Relaxed crystal structures

Cs2TeO3 (P-3), relaxed in r2SCANh:
{"group": "P-3", "cell": {"a": 6.793, "c": 7.952}, "sites": [["Cs", "1a", 0, 0, 0], ["Cs", "1b", 0, 0, 0.5], ["Cs", "2d", "1/3", "2/3", 0.1358], ["Te", "2d", "1/3", "2/3", 0.6622], ["O", "6g", 0.1417, 0.3931, 0.7672]]}

CsHTeO3 (P1), relaxed in r2SCANh:
{"group": "P1", "cell": {"a": 4.876, "b": 5.526, "c": 4.781, "alpha": 88.41, "beta": 70.89, "gamma": 90.36}, "sites": [["Cs", "1a", 0.49, 0.48, 0.48], ["Te", "1a", -0.1118, -0.0068, -0.1567], ["O", "1a", 0.2751, 0.9624, 0.7958], ["O", "1a", 0.8484, 0.3213, 0.8538], ["O", "1a", -0.0663, 0.9531, 0.4172], ["H", "1a", 0.1349, 0.9685, 0.2926]]}

CsTeO2F (Cm), relaxed in r2SCANh:
{"group": "Cm", "cell": {"a": 6.718, "b": 6.766, "c": 4.668, "beta": 92.95}, "sites": [["Cs", "2a", 0, 0, 0], ["Te", "2a", 0.4868, 0, 0.503], ["O", "4b", 0.3137, 0.2073, 0.4914], ["F", "2a", 0.5157, 0, 0.0756]]}

CsAgTeO3 (P1), relaxed in r2SCANh:
{"group": "P1", "cell": {"a": 6.1, "b": 4.657, "c": 5.487, "alpha": 87.99, "beta": 62.88, "gamma": 95.97}, "sites": [["Cs", "1a", 0.164, 0.514, 0.631], ["Ag", "1a", 0.4599, 0.0999, 0.0024], ["Te", "1a", 0.828, 0.9437, 0.2919], ["O", "1a", 0.0952, 0.2415, 0.1764], ["O", "1a", 0.7916, 0.9421, -0.0289], ["O", "1a", 0.5621, 0.1295, 0.5063]]}

Cs2TeO3 (P63cm), relaxed in r2SCANh:
{"group": "P6_3cm", "cell": {"a": 6.568, "c": 7.944}, "sites": [["Cs", "4b", "1/3", "2/3", 0], ["Te", "2a", 0, 0, 0.3168], ["O", "6c", 0.2577, 0, 0.2177]]}

AgHTeO3 (P21), relaxed in r2SCANh:
{"group": "P2_1", "cell": {"a": 4.022, "b": 5.669, "c": 7.635, "beta": 90.89}, "sites": [["Ag", "2a", 0.4606, 0.71, 0.2864], ["Te", "2a", -0.0081, 0.2241, 0.2908], ["O", "2a", 0.3113, 1.0708, 0.1374], ["O", "2a", -0.0529, 0.5049, 0.168], ["O", "2a", 0.314, 0.3389, 0.4424], ["H", "2a", 0.2092, 1.0335, 0.0185]]}

Cs2TeO3 (P3m1), relaxed in r2SCANh:
{"group": "P3m1", "cell": {"a": 6.503, "c": 4.446}, "sites": [["Cs", "1c", "2/3", "1/3", 0.5], ["Cs", "1b", "1/3", "2/3", 0.877], ["Te", "1a", 0, 0, 0.1638], ["O", "3d", 0.2956, 0.1478, -0.0199]]}

Cs2TeO3 (P31m), relaxed in r2SCANh:
{"group": "P31m", "cell": {"a": 6.544, "c": 3.985}, "sites": [["Cs", "2b", "1/3", "2/3", 0], ["Te", "1a", 0, 0, 0.3652], ["O", "3c", 0.2585, 0, 0.5624]]}
